Relaxed point defects in Cs2GaAlSe4 (C2)

Each is one defect in a periodic cell, named by the atoms that it adds and removes. Nearby atoms may have rearranged, and its site needn't be the most stable one. Unless it was free, the lattice is the bulk crystal's, which may come from another functional.

One Se vacancy (Al6Cs12Ga6Se23, charge +2), relaxed in r2SCAN:
47
Lattice="0 -12.7401 0 0.9371 -6.3701 -11.2534 11.6828 -6.3701 0.0534" pbc="T T T"
Cs 8.775 -14.549 -11.19
Ga 0.998 -6.408 -11.213
Se 3.071 -11.441 -10.453
Se 6.741 -17.835 -10.309
Se 10.902 -11.42 -10.216
Se 5.416 -14.075 -9.3
Se 9.161 -20.462 -9.174
Se 1.672 -7.627 -9.231
Al 7.874 -18.684 -8.517
Cs 11.702 -17.204 -8.467
Cs 3.396 -17.144 -8.517
Al 3.624 -12.694 -8.485
Cs 7.59 -11.139 -8.442
Al 11.495 -12.746 -8.314
Se 1.786 -13.988 -7.658
Se 9.708 -14.136 -7.501
Se 4.156 -11.357 -6.567
Se 8.199 -17.627 -6.473
Se 12.036 -11.484 -6.352
Ga 2.364 -12.741 -5.671
Cs 6.216 -14.429 -5.622
Cs 10.373 -21.011 -5.547
Ga 10.193 -12.813 -5.531
Cs 2.188 -8.261 -5.498
Ga 6.552 -18.763 -5.269
Se 0.525 -11.469 -4.758
Se 4.491 -5.1 -4.831
Se 8.376 -11.443 -4.696
Se 2.937 -14.091 -3.752
Se 6.975 -7.678 -3.73
Se 10.715 -14.074 -3.536
Cs 5.021 -10.979 -2.891
Al 1.177 -12.738 -2.829
Al 8.904 -12.733 -2.753
Al 5.065 -6.415 -2.822
Cs 1.076 -4.589 -2.747
Cs 9.159 -17.257 -2.514
Se 3.312 -7.754 -1.998
Se 7.077 -14.101 -1.946
Se 11.106 -7.714 -1.836
Se 1.809 -11.422 -0.927
Se 5.727 -5.126 -0.946
Se 9.431 -11.487 -0.761
Cs 3.796 -14.648 -0.185
Ga 7.636 -12.867 -0.001
Cs 0.032 -8.165 -0.023
Ga 3.918 -6.456 -0.031

One Se vacancy (Al6Cs12Ga6Se23, charge -2), relaxed in r2SCAN:
47
Lattice="0 -12.7401 0 0.9371 -6.3701 -11.2534 11.6828 -6.3701 0.0534" pbc="T T T"
Cs 4.709 -20.915 -11.203
Cs 12.527 -21.071 -11.063
Cs 8.791 -14.525 -11.127
Se 10.642 -11.459 -10.725
Se 2.98 -11.456 -10.366
Se 6.85 -17.798 -10.319
Se 9.252 -20.435 -9.276
Se 5.398 -14.056 -9.276
Se 1.528 -7.437 -9.231
Al 7.464 -19.11 -8.418
Cs 3.56 -17.29 -8.392
Cs 11.377 -17.102 -8.433
Al 3.604 -12.716 -8.429
Cs 7.696 -10.984 -8.358
Al 11.378 -12.119 -8.302
Se 1.804 -14.054 -7.588
Se 9.738 -13.92 -7.629
Se 5.678 -7.723 -7.558
Se 8.093 -17.86 -6.474
Se 4.211 -11.424 -6.51
Cs 6.748 -14.426 -5.71
Cs 10.252 -21.013 -5.616
Ga 2.435 -12.811 -5.618
Ga 10.861 -12.547 -5.614
Ga 6.258 -6.439 -5.603
Cs 2.141 -8.227 -5.533
Se 0.586 -11.524 -4.754
Se 8.665 -11.394 -4.656
Se 4.467 -5.065 -4.732
Se 3.055 -14.092 -3.682
Se 6.869 -7.683 -3.627
Se 10.775 -14.317 -3.231
Cs 8.901 -17.297 -2.864
Cs 5.195 -10.932 -2.869
Al 1.242 -12.775 -2.805
Al 9.08 -12.788 -2.776
Al 5.066 -6.345 -2.792
Cs 1.044 -4.743 -2.758
Se 7.095 -13.973 -1.973
Se 11.194 -7.808 -1.912
Se 3.297 -7.717 -1.946
Se 1.822 -11.443 -0.92
Se 5.639 -5.045 -0.861
Se 9.539 -11.431 -0.78
Ga 7.721 -12.767 0.01
Ga 3.862 -6.418 0.009
Ga 11.633 -6.383 0.04

One Se vacancy (Al6Cs12Ga6Se23, charge -1, atomic moments summing to 0.4 μB), relaxed in r2SCAN:
47
Lattice="0 -12.7401 0 0.9371 -6.3701 -11.2534 11.6828 -6.3701 0.0534" pbc="T T T"
Cs 12.586 -20.96 -11.181
Cs 4.784 -20.923 -11.22
Cs 8.731 -14.528 -11.207
Ga 4.806 -12.762 -11.23
Ga 12.61 -12.712 -11.13
Se 10.725 -11.39 -10.48
Se 6.894 -17.817 -10.371
Se 2.984 -11.434 -10.342
Se 9.283 -20.439 -9.296
Se 5.392 -14.037 -9.266
Se 1.509 -7.443 -9.119
Al 7.492 -19.106 -8.444
Cs 3.682 -17.268 -8.439
Cs 11.373 -17.19 -8.436
Al 3.583 -12.724 -8.412
Al 11.226 -12.524 -8.32
Cs 7.584 -10.987 -8.348
Se 9.545 -14.104 -7.677
Se 1.788 -14.079 -7.567
Se 5.703 -7.718 -7.581
Se 8.077 -17.825 -6.502
Se 4.177 -11.447 -6.476
Cs 6.58 -14.465 -5.654
Ga 10.754 -12.616 -5.711
Cs 10.163 -20.902 -5.572
Ga 2.4 -12.829 -5.586
Ga 6.266 -6.422 -5.624
Cs 2.256 -8.237 -5.531
Se 8.683 -11.41 -4.753
Se 0.582 -11.507 -4.705
Se 4.462 -5.065 -4.748
Se 3.015 -14.099 -3.632
Se 6.88 -7.657 -3.639
Se 10.838 -14.212 -3.437
Cs 5.201 -10.938 -2.851
Cs 8.983 -17.263 -2.782
Al 1.226 -12.755 -2.754
Al 9.108 -12.751 -2.836
Al 5.073 -6.323 -2.797
Cs 1.106 -4.652 -2.759
Se 7.177 -13.989 -2.014
Se 3.31 -7.694 -1.932
Se 11.158 -7.74 -1.806
Se 1.839 -11.43 -0.859
Se 5.653 -5.029 -0.864
Se 9.569 -11.417 -0.845
Ga 7.776 -12.779 -0.02

One Ga vacancy (Al6Cs12Ga5Se24, charge -3), loosely relaxed in r2SCAN:
47
Lattice="0 -12.7401 0 0.9371 -6.3701 -11.2534 11.6828 -6.3701 0.0534" pbc="T T T"
Cs 4.3 -20.808 -11.208
Ga 8.719 -19.129 -11.193
Se 2.994 -11.494 -10.377
Se 6.983 -17.679 -10.333
Se 10.69 -11.245 -10.071
Se 5.429 -14.091 -9.335
Se 9.288 -20.355 -9.204
Se 1.455 -7.869 -8.973
Cs 3.329 -17.436 -8.744
Al 11.438 -12.724 -8.455
Cs 7.528 -10.891 -8.462
Al 7.52 -18.972 -8.399
Al 3.646 -12.752 -8.448
Cs 11.399 -17.3 -8.327
Se 1.889 -14.104 -7.582
Se 5.715 -7.586 -7.598
Se 9.477 -13.995 -7.539
Se 4.277 -11.453 -6.546
Se 8.124 -17.746 -6.428
Se 11.993 -11.473 -6.356
Cs 10.196 -20.954 -5.644
Ga 6.308 -19.091 -5.607
Cs 6.315 -14.543 -5.597
Ga 2.457 -12.788 -5.6
Ga 10.165 -12.793 -5.602
Cs 2.435 -8.213 -5.57
Se 0.641 -11.453 -4.838
Se 4.508 -4.995 -4.765
Se 8.361 -11.439 -4.648
Se 3.132 -14.006 -3.669
Se 10.722 -14.123 -3.628
Se 6.89 -7.612 -3.629
Cs 1.216 -4.551 -2.876
Al 8.981 -12.753 -2.752
Al 5.102 -6.245 -2.806
Al 1.187 -12.711 -2.743
Cs 5.078 -10.886 -2.738
Cs 9.275 -17.433 -2.465
Se 11.162 -7.858 -2.259
Se 3.316 -7.608 -2.009
Se 7.178 -14.068 -1.872
Se 1.944 -11.26 -1.108
Se 5.66 -4.975 -0.862
Se 9.65 -11.51 -0.819
Cs 0.006 -8.349 -0.005
Cs 8.332 -8.087 0.004
Ga 3.902 -6.402 -0.012

One Ga vacancy (Al6Cs12Ga5Se24, charge -2, atomic moments summing to 0.6 μB), relaxed in r2SCAN:
47
Lattice="0 -12.7401 0 0.9371 -6.3701 -11.2534 11.6828 -6.3701 0.0534" pbc="T T T"
Ga 4.874 -12.786 -11.187
Cs 4.278 -20.803 -11.148
Se 6.932 -17.743 -10.365
Se 11.287 -24.097 -10.333
Se 3.06 -11.464 -10.3
Se 9.315 -20.369 -9.284
Se 5.445 -14.088 -9.24
Se 1.622 -7.971 -8.846
Cs 3.38 -17.391 -8.591
Al 11.633 -12.795 -8.468
Cs 7.597 -10.883 -8.524
Al 7.515 -19.028 -8.43
Al 3.672 -12.73 -8.358
Cs 11.404 -17.258 -8.256
Se 9.563 -13.902 -7.708
Se 5.732 -7.638 -7.586
Se 1.893 -14.066 -7.484
Se 8.119 -17.774 -6.473
Se 4.298 -11.444 -6.439
Se 11.999 -11.415 -6.447
Cs 10.17 -20.943 -5.752
Ga 10.166 -12.743 -5.688
Cs 6.328 -14.557 -5.601
Ga 6.308 -6.378 -5.605
Ga 2.455 -12.74 -5.517
Cs 2.468 -8.199 -5.472
Se 8.344 -11.424 -4.757
Se 0.639 -11.394 -4.748
Se 4.522 -5.017 -4.71
Se 10.709 -14.086 -3.729
Se 6.863 -7.681 -3.648
Se 3.045 -13.917 -3.504
Cs 1.203 -4.514 -2.95
Al 8.954 -12.725 -2.842
Al 5.113 -6.308 -2.773
Al 0.984 -12.791 -2.737
Cs 4.983 -10.888 -2.66
Cs 9.225 -17.4 -2.609
Se 10.982 -7.956 -2.381
Se 7.16 -14.054 -1.96
Se 3.289 -7.62 -1.925
Se 9.599 -11.478 -0.896
Se 1.334 -11.365 -0.864
Se 5.732 -5.057 -0.827
Cs 8.35 -8.076 -0.058
Ga 7.76 -12.766 -0.013
Cs 0.009 -8.087 -0.002

One Al vacancy (Al5Cs12Ga6Se24, charge -3), relaxed in r2SCAN:
47
Lattice="0 -12.7401 0 0.9371 -6.3701 -11.2534 11.6828 -6.3701 0.0534" pbc="T T T"
Cs 4.793 -20.926 -11.187
Ga 8.711 -19.097 -11.213
Ga 12.573 -12.756 -11.091
Cs 9.073 -14.41 -10.951
Se 10.866 -23.954 -10.661
Se 3.043 -11.482 -10.399
Se 6.923 -17.754 -10.298
Se 1.649 -7.886 -9.525
Se 5.372 -14.14 -9.27
Se 9.355 -20.352 -9.248
Al 7.515 -19.078 -8.393
Cs 3.029 -17.42 -8.405
Cs 11.407 -17.156 -8.39
Al 3.629 -12.717 -8.442
Cs 8.094 -11.063 -8.436
Se 1.768 -13.967 -7.597
Se 5.748 -7.737 -7.571
Se 9.487 -14.251 -7.33
Se 4.236 -11.405 -6.535
Se 8.119 -17.864 -6.427
Se 11.972 -11.238 -6.103
Cs 2.09 -8.038 -5.89
Ga 10.248 -12.766 -5.697
Cs 6.353 -14.561 -5.647
Ga 2.429 -12.728 -5.626
Ga 6.313 -6.479 -5.593
Cs 10.201 -20.958 -5.481
Se 0.672 -11.354 -4.723
Se 8.304 -11.447 -4.712
Se 4.518 -5.106 -4.728
Se 3.031 -14.027 -3.686
Se 6.906 -7.724 -3.602
Se 10.766 -14.024 -3.543
Cs 9.017 -17.269 -2.851
Al 1.236 -12.68 -2.774
Al 8.966 -12.685 -2.813
Cs 5.094 -10.919 -2.794
Al 5.108 -6.378 -2.787
Cs 1.175 -4.53 -2.721
Se 3.292 -7.71 -1.989
Se 11.114 -7.642 -1.996
Se 7.157 -14.014 -1.903
Se 1.908 -11.456 -0.868
Se 9.55 -11.375 -0.859
Se 5.708 -5.131 -0.832
Cs 0.012 -8.211 -0.109
Ga 3.894 -6.489 0.013

One Al vacancy (Al5Cs12Ga6Se24, charge -2, atomic moments summing to 0.6 μB), relaxed in r2SCAN:
47
Lattice="0 -12.7401 0 0.9371 -6.3701 -11.2534 11.6828 -6.3701 0.0534" pbc="T T T"
Cs 4.779 -20.962 -11.157
Ga 4.842 -12.806 -11.212
Cs 8.989 -14.45 -11.083
Ga 12.371 -12.661 -11.106
Se 10.685 -23.843 -10.792
Se 6.892 -17.765 -10.389
Se 3.042 -11.454 -10.313
Se 9.268 -20.392 -9.32
Se 1.049 -7.764 -9.305
Se 5.423 -14.09 -9.25
Al 7.469 -19.065 -8.466
Cs 8.027 -11.075 -8.478
Cs 3.105 -17.425 -8.36
Cs 11.404 -17.42 -8.394
Al 3.664 -12.711 -8.371
Se 5.678 -7.668 -7.596
Se 10.093 -14.127 -7.542
Se 1.837 -14.004 -7.523
Se 8.117 -17.833 -6.517
Se 4.268 -11.425 -6.45
Se 12.155 -11.121 -5.971
Cs 2.17 -8.068 -5.762
Cs 6.401 -14.589 -5.695
Ga 10.457 -12.669 -5.675
Ga 6.297 -6.419 -5.622
Cs 10.191 -20.965 -5.456
Ga 2.465 -12.761 -5.541
Se 8.365 -11.557 -4.866
Se 4.54 -5.043 -4.712
Se 0.705 -11.39 -4.63
Se 6.888 -7.7 -3.652
Se 3.055 -14.054 -3.589
Se 10.778 -14.075 -3.613
Cs 8.971 -17.278 -2.955
Al 8.967 -12.741 -2.888
Cs 5.085 -10.913 -2.793
Al 5.109 -6.347 -2.787
Al 1.239 -12.738 -2.696
Cs 1.221 -4.535 -2.615
Se 7.132 -14.037 -2.002
Se 3.306 -7.685 -1.947
Se 11.094 -7.682 -1.924
Se 9.52 -11.412 -0.945
Se 5.696 -5.083 -0.838
Se 1.853 -11.57 -0.712
Cs 0.026 -8.222 -0.132
Ga 7.737 -12.759 -0.044

One interstitial Se atom (Al6Cs12Ga6Se25, charge -2), relaxed in r2SCAN:
49
Lattice="0 -12.7401 0 0.9371 -6.3701 -11.2534 11.6828 -6.3701 0.0534" pbc="T T T"
Ga 8.668 -19.105 -11.169
Cs 0.979 -14.364 -11.088
Se 11.074 -23.876 -10.501
Se 6.763 -17.878 -10.31
Se 3.136 -11.408 -10.259
Se 5.365 -14.197 -9.32
Se 1.303 -7.688 -9.322
Se 9.22 -20.459 -9.229
Cs 7.137 -10.72 -8.674
Al 11.226 -12.521 -8.524
Al 7.365 -19.189 -8.403
Cs 3.422 -17.421 -8.382
Cs 11.252 -17.247 -8.396
Al 3.669 -12.806 -8.386
Se 9.111 -13.355 -8.153
Se 1.847 -14.127 -7.568
Se 5.488 -7.741 -7.62
Se 4.31 -11.557 -6.456
Se 8.033 -18.025 -6.446
Se 11.963 -11.597 -6.448
Cs 6.642 -14.674 -5.789
Cs 10.193 -21.131 -5.577
Se 10.213 -15.444 -5.635
Ga 10.201 -13.118 -5.597
Ga 2.526 -12.924 -5.587
Ga 6.187 -6.556 -5.633
Cs 2.099 -8.293 -5.457
Se 0.709 -11.632 -4.745
Se 8.457 -11.604 -4.699
Se 4.424 -5.172 -4.747
Se 6.848 -7.797 -3.669
Se 3.206 -14.162 -3.63
Se 11.272 -13.455 -3.029
Cs 9.232 -17.168 -2.779
Al 1.366 -12.839 -2.811
Cs 5.276 -11.066 -2.845
Al 5.059 -6.443 -2.831
Al 9.184 -12.56 -2.639
Cs 1.517 -4.394 -2.552
Se 7.39 -14.048 -1.889
Se 3.333 -7.803 -1.904
Se 11.172 -7.704 -1.933
Se 2.006 -11.552 -0.901
Se 5.635 -5.077 -0.949
Se 9.394 -11.182 -0.66
Cs 7.781 -8.035 -0.117
Cs 3.936 -14.558 -0.004
Ga 0.072 -12.736 -0.041
Ga 3.9 -6.479 0.017

One interstitial Se atom (Al6Cs12Ga6Se25, charge -1, atomic moments summing to 0.6 μB), loosely relaxed in r2SCAN:
49
Lattice="0 -12.7401 0 0.9371 -6.3701 -11.2534 11.6828 -6.3701 0.0534" pbc="T T T"
Ga 8.695 -19.134 -11.187
Cs 1.063 -14.521 -11.051
Se 10.968 -23.986 -10.459
Se 6.824 -17.854 -10.337
Se 3.097 -11.397 -10.3
Se 5.366 -14.137 -9.3
Se 1.415 -7.691 -9.305
Se 9.252 -20.466 -9.242
Al 11.26 -12.658 -8.535
Cs 7.343 -10.833 -8.539
Al 7.42 -19.159 -8.424
Cs 3.525 -17.376 -8.411
Cs 11.307 -17.248 -8.402
Al 3.646 -12.75 -8.399
Se 9.211 -13.717 -8.153
Se 5.572 -7.733 -7.617
Se 1.842 -14.083 -7.547
Se 8.039 -17.931 -6.485
Se 4.283 -11.498 -6.462
Se 11.931 -11.544 -6.506
Cs 6.457 -14.619 -5.675
Cs 10.207 -20.993 -5.579
Se 10.197 -15.241 -5.624
Ga 2.494 -12.857 -5.58
Ga 10.207 -12.934 -5.581
Cs 2.272 -8.242 -5.556
Ga 6.217 -6.499 -5.643
Se 0.699 -11.532 -4.709
Se 4.454 -5.118 -4.743
Se 8.487 -11.543 -4.648
Se 6.856 -7.757 -3.691
Se 3.125 -14.137 -3.632
Se 11.182 -13.765 -3.035
Cs 9.104 -17.237 -2.777
Al 1.311 -12.797 -2.791
Cs 5.177 -11.016 -2.807
Al 5.084 -6.392 -2.818
Cs 1.344 -4.481 -2.677
Al 9.154 -12.68 -2.631
Se 7.295 -14.051 -1.913
Se 3.338 -7.748 -1.921
Se 11.146 -7.708 -1.923
Se 1.946 -11.52 -0.872
Se 5.674 -5.067 -0.911
Se 9.49 -11.286 -0.701
Cs 7.709 -8.176 -0.183
Cs 3.924 -14.576 0.001
Ga 0.048 -12.761 -0.027
Ga 3.9 -6.437 0.018

One interstitial Cs atom (Al6Cs13Ga6Se24, charge +1), loosely relaxed in r2SCAN:
49
Lattice="0 -12.7401 0 0.9371 -6.3701 -11.2534 11.6828 -6.3701 0.0534" pbc="T T T"
Cs 8.793 -14.585 -11.169
Ga 4.932 -12.876 -11.195
Ga 12.551 -12.882 -11.105
Se 10.856 -24.035 -10.432
Se 6.948 -17.762 -10.369
Se 3.252 -11.427 -10.258
Se 9.204 -20.51 -9.287
Se 5.472 -14.182 -9.249
Se 1.086 -7.792 -9.108
Cs 11.754 -18.007 -9.001
Cs 7.109 -10.677 -8.561
Al 7.48 -19.068 -8.452
Cs 3.589 -17.333 -8.401
Al 11.206 -12.451 -8.39
Al 3.743 -12.803 -8.34
Se 9.104 -13.308 -7.624
Se 5.605 -7.565 -7.612
Se 1.952 -14.152 -7.481
Se 8.07 -17.835 -6.478
Se 11.972 -11.259 -6.458
Cs 10.828 -15.879 -6.449
Se 4.273 -11.511 -6.384
Ga 10.018 -12.348 -5.59
Cs 2.676 -8.139 -5.584
Ga 6.243 -6.402 -5.594
Cs 10.215 -20.848 -5.534
Cs 6.279 -14.53 -5.519
Ga 2.511 -12.892 -5.495
Se 4.506 -5.006 -4.683
Se 0.809 -11.512 -4.467
Se 8.289 -11.105 -4.535
Se 10.678 -13.87 -3.765
Se 6.824 -7.736 -3.682
Se 3.065 -14.234 -3.563
Al 8.895 -12.61 -2.795
Al 5.099 -6.347 -2.788
Cs 1.201 -4.605 -2.78
Cs 8.902 -17.417 -2.684
Cs 4.992 -10.95 -2.712
Al 1.306 -12.922 -2.618
Se 7.178 -14.046 -1.969
Se 3.299 -7.685 -1.933
Se 11.091 -7.799 -1.824
Se 9.599 -11.468 -0.844
Se 5.782 -5.151 -0.843
Se 1.926 -11.726 -0.644
Cs 0.172 -8.391 -0.288
Cs 4.057 -14.632 -0.017
Ga 7.766 -12.803 0.014

One interstitial Ga atom (Al6Cs12Ga7Se24, charge +3), relaxed in r2SCAN:
49
Lattice="0 -12.7401 0 0.9371 -6.3701 -11.2534 11.6828 -6.3701 0.0534" pbc="T T T"
Cs 4.735 -20.989 -11.224
Cs 1.127 -14.693 -11.215
Ga 12.381 -12.877 -11.155
Ga 4.907 -12.841 -11.172
Cs 8.565 -14.494 -10.626
Se 6.689 -17.765 -10.358
Se 3.093 -11.464 -10.387
Se 10.702 -11.448 -10.263
Se 9.392 -20.208 -9.621
Se 1.347 -7.779 -9.311
Se 5.432 -14.112 -9.2
Al 7.587 -19.05 -8.517
Cs 3.66 -17.394 -8.436
Cs 11.528 -17.316 -8.404
Al 3.664 -12.715 -8.432
Cs 7.458 -10.937 -8.433
Al 11.403 -12.659 -8.299
Se 1.899 -14.116 -7.673
Se 5.937 -7.789 -7.582
Se 9.595 -13.817 -7.2
Se 8.291 -17.86 -6.542
Se 4.23 -11.47 -6.471
Se 0.641 -5.03 -6.505
Cs 10.448 -20.882 -6.192
Ga 6.593 -19.278 -5.672
Cs 6.178 -14.707 -5.656
Ga 2.403 -12.833 -5.701
Cs 2.547 -8.267 -5.642
Ga 10.565 -12.586 -5.418
Se 0.532 -11.51 -4.869
Se 8.747 -10.959 -4.611
Se 4.838 -5.331 -4.618
Se 2.892 -14.185 -3.754
Se 7.076 -7.955 -3.537
Se 10.925 -13.822 -3.4
Al 1.073 -12.863 -3.027
Cs 9.03 -17.196 -2.793
Al 9.031 -12.569 -2.785
Cs 4.809 -11.043 -2.818
Ga 9.015 -9.298 -2.784
Cs 1.565 -4.656 -2.782
Al 5.277 -6.502 -2.602
Se 7.149 -13.834 -2.167
Se 10.928 -7.908 -2.045
Se 3.456 -7.816 -1.864
Se 1.513 -11.682 -1.017
Se 9.311 -10.961 -0.958
Se 5.831 -5.144 -0.769
Ga 7.495 -12.596 -0.148

One interstitial Al atom (Al7Cs12Ga6Se24, charge +3), relaxed in r2SCAN:
49
Lattice="0 -12.7401 0 0.9371 -6.3701 -11.2534 11.6828 -6.3701 0.0534" pbc="T T T"
Cs 4.735 -20.982 -11.22
Cs 1.096 -14.694 -11.212
Ga 12.362 -12.901 -11.169
Ga 4.87 -12.809 -11.167
Cs 8.5 -14.479 -10.617
Se 3.05 -11.44 -10.387
Se 6.671 -17.755 -10.327
Se 10.668 -11.485 -10.284
Se 9.37 -20.201 -9.61
Se 1.324 -7.798 -9.321
Se 5.388 -14.089 -9.197
Al 7.566 -19.053 -8.492
Cs 3.626 -17.381 -8.44
Cs 11.482 -17.304 -8.383
Al 3.628 -12.685 -8.43
Cs 7.453 -10.934 -8.422
Al 11.373 -12.682 -8.313
Se 1.867 -14.09 -7.671
Se 5.926 -7.797 -7.548
Se 9.567 -13.827 -7.197
Se 8.27 -17.87 -6.514
Se 4.208 -11.448 -6.468
Se 0.596 -5.024 -6.53
Cs 10.449 -20.852 -6.193
Cs 6.15 -14.696 -5.654
Ga 2.383 -12.815 -5.697
Cs 2.526 -8.244 -5.642
Ga 6.566 -6.54 -5.637
Ga 10.533 -12.58 -5.424
Se 0.524 -11.484 -4.85
Se 8.733 -10.91 -4.6
Se 4.815 -5.314 -4.607
Se 2.872 -14.175 -3.755
Se 7.097 -7.927 -3.474
Se 10.883 -13.792 -3.391
Al 1.054 -12.856 -3.018
Cs 8.999 -17.181 -2.781
Al 9 -12.523 -2.779
Cs 4.766 -11.017 -2.81
Al 8.995 -9.3 -2.777
Cs 1.534 -4.638 -2.785
Al 5.254 -6.486 -2.593
Se 7.117 -13.787 -2.162
Se 10.873 -7.901 -2.087
Se 3.428 -7.791 -1.857
Se 1.496 -11.686 -1.003
Se 9.272 -10.909 -0.955
Se 5.797 -5.118 -0.762
Ga 7.473 -12.577 -0.129

One interstitial Al atom (Al7Cs12Ga6Se24, charge +2, atomic moments summing to 0.5 μB), relaxed in r2SCAN:
49
Lattice="0 -12.7401 0 0.9371 -6.3701 -11.2534 11.6828 -6.3701 0.0534" pbc="T T T"
Cs 1.049 -14.641 -11.219
Ga 12.377 -12.927 -11.191
Ga 4.872 -12.805 -11.228
Cs 8.539 -14.5 -10.637
Se 6.798 -17.767 -10.434
Se 3.062 -11.431 -10.402
Se 10.695 -11.464 -10.317
Se 9.298 -20.348 -9.46
Se 1.303 -7.793 -9.298
Se 5.374 -14.086 -9.242
Al 7.504 -19.046 -8.515
Cs 3.636 -17.356 -8.482
Cs 7.412 -10.85 -8.451
Al 3.618 -12.688 -8.446
Cs 11.434 -17.326 -8.35
Al 11.354 -12.649 -8.333
Se 1.838 -14.066 -7.65
Se 5.752 -7.679 -7.633
Se 9.511 -13.773 -7.251
Se 8.157 -17.775 -6.594
Se 4.209 -11.449 -6.48
Se 12.219 -11.357 -6.485
Cs 10.36 -20.805 -6.014
Ga 6.418 -19.171 -5.687
Cs 6.178 -14.647 -5.65
Ga 2.393 -12.809 -5.67
Cs 2.526 -8.215 -5.65
Ga 10.481 -12.579 -5.438
Se 0.555 -11.477 -4.796
Se 4.653 -5.163 -4.67
Se 8.745 -10.965 -4.428
Se 2.912 -14.151 -3.723
Se 7.066 -7.769 -3.688
Se 10.94 -13.934 -3.514
Al 1.092 -12.849 -2.95
Cs 8.983 -17.265 -2.81
Cs 4.918 -10.976 -2.808
Cs 1.451 -4.631 -2.805
Al 9.13 -12.66 -2.712
Al 5.233 -6.439 -2.735
Al 8.865 -9.399 -2.483
Se 7.225 -13.896 -2.091
Se 10.898 -7.896 -2.034
Se 3.416 -7.76 -1.929
Se 1.549 -11.668 -0.947
Se 9.627 -11.266 -0.793
Se 5.789 -5.128 -0.831
Ga 7.665 -12.667 -0.07
Cs 3.851 -14.606 -0.012

Se in place of one Cs atom (Al6Cs11Ga6Se25, charge +1), loosely relaxed in r2SCAN:
48
Lattice="0 -12.7401 0 0.9371 -6.3701 -11.2534 11.6828 -6.3701 0.0534" pbc="T T T"
Ga 8.923 -18.874 -11.188
Cs 8.903 -14.58 -11.132
Se 2.924 -11.266 -10.58
Se 7.033 -17.713 -10.259
Se 10.872 -11.345 -10.315
Se 5 -14.056 -9.291
Se 1.592 -7.587 -9.313
Se 9.668 -20.174 -9.108
Al 3.398 -12.428 -8.598
Cs 3.533 -17.372 -8.387
Al 11.429 -12.695 -8.404
Cs 7.558 -11.049 -8.429
Al 7.619 -18.97 -8.346
Se 1.466 -13.769 -7.737
Se 9.659 -14.1 -7.604
Se 5.936 -7.703 -7.572
Se 10.942 -18.932 -7.381
Se 4.119 -11.341 -6.605
Se 8.348 -17.826 -6.394
Se 11.925 -11.428 -6.417
Cs 6.338 -14.594 -5.769
Ga 2.344 -12.633 -5.671
Cs 2.244 -8.25 -5.734
Ga 10.14 -12.868 -5.615
Ga 6.489 -6.494 -5.543
Cs 10.022 -8.625 -5.043
Se 4.725 -17.797 -4.757
Se 0.463 -11.411 -4.834
Se 8.21 -11.676 -4.733
Se 2.935 -14.037 -3.837
Se 10.763 -14.118 -3.647
Se 6.941 -7.752 -3.551
Al 1.145 -12.716 -2.888
Cs 1.269 -4.606 -2.911
Al 8.997 -12.779 -2.758
Cs 5.13 -10.921 -2.777
Al 5.148 -6.357 -2.779
Cs 8.986 -17.314 -2.652
Se 3.279 -7.65 -2.049
Se 11.131 -7.688 -1.851
Se 7.328 -14.091 -1.61
Se 1.809 -11.36 -1.031
Se 9.693 -11.282 -1.008
Se 5.701 -5.13 -0.799
Cs 0.075 -8.112 -0.2
Ga 3.766 -6.368 -0.059
Cs 3.857 -14.527 -0.029
Ga 0.06 -12.69 -0.003

Se in place of one Cs atom (Al6Cs11Ga6Se25, charge -1), loosely relaxed in r2SCAN:
48
Lattice="0 -12.7401 0 0.9371 -6.3701 -11.2534 11.6828 -6.3701 0.0534" pbc="T T T"
Cs 1 -14.427 -11.135
Cs 9.088 -14.816 -10.966
Se 10.813 -23.989 -10.414
Se 6.896 -17.925 -10.44
Se 3.185 -11.436 -10.265
Se 9.206 -20.581 -9.302
Se 5.561 -14.104 -9.288
Se 1.548 -7.455 -9.349
Al 7.436 -19.2 -8.47
Cs 3.8 -17.33 -8.487
Al 11.533 -12.418 -8.464
Cs 7.405 -10.931 -8.514
Al 3.754 -12.79 -8.383
Se 5.601 -7.828 -7.686
Se 2.023 -14.21 -7.558
Se 9.618 -13.732 -7.592
Se 10.558 -15.881 -7.414
Se 7.895 -17.94 -6.506
Se 12.088 -11.257 -6.452
Se 4.364 -11.581 -6.398
Cs 2.248 -8.421 -5.887
Cs 10.226 -20.756 -5.737
Ga 6.156 -6.592 -5.667
Cs 6.344 -14.703 -5.59
Ga 2.494 -12.896 -5.6
Ga 10.312 -12.571 -5.514
Se 0.674 -11.55 -4.787
Se 4.35 -5.242 -4.771
Se 8.47 -11.304 -4.664
Se 10.823 -14.044 -3.712
Se 6.839 -7.792 -3.676
Se 3.046 -14.149 -3.593
Cs 9.022 -17.355 -2.928
Al 1.249 -12.754 -2.827
Al 9.024 -12.734 -2.806
Cs 5.092 -10.944 -2.79
Al 5.064 -6.44 -2.828
Cs 1.23 -4.59 -2.713
Se 7.216 -14.099 -2.033
Se 3.266 -7.72 -1.912
Se 11.105 -7.663 -1.898
Se 1.815 -11.335 -0.984
Se 5.754 -5.123 -0.945
Se 9.647 -11.576 -0.826
Ga 11.685 -18.996 -0.019
Cs 3.847 -14.603 -0.042
Ga 7.802 -12.891 -0.001
Ga 3.975 -6.448 0.017
